Relaxed crystal structures

NiRuSb6 (C2/m), relaxed in r2SCAN:
{"group": "I2/m", "cell": {"a": 9.218, "b": 9.25, "c": 9.22, "beta": 89.33}, "sites": [["Ni", "4e", 0.25, 0.25, 0.25], ["Ru", "4f", 0.25, 0.25, 0.75], ["Sb", "8j", 0.0013, 0.1561, 0.3374], ["Sb", "8j", 0.1563, 0.338, 0.0026], ["Sb", "4i", 0.34, 0, 0.1571], ["Sb", "4i", 0.3342, 0, 0.8449]]}

K2NiSb2 (Cmcm), relaxed in r2SCAN:
{"group": "Cmcm", "cell": {"a": 5.96, "b": 18.088, "c": 6.211}, "sites": [["K", "4c", 0, 0.7105, 0.25], ["K", "4c", 0, 0.454, 0.25], ["Ni", "4c", 0, 1.0003, 0.25], ["Sb", "8f", 0, 0.1109, 0.0034]]}

Cs4NiPtSb4 (C2/m), relaxed in r2SCAN:
{"group": "C2/m", "cell": {"a": 14.963, "b": 7.708, "c": 6.765, "beta": 91.06}, "sites": [["Cs", "4i", 0.3945, 0, 0.2591], ["Cs", "4i", 0.8003, 0, 0.2515], ["Ni", "2a", 0, 0, 0], ["Pt", "2c", 0, 0, 0.5], ["Sb", "8j", 0.0933, 0.1813, 0.2369]]}
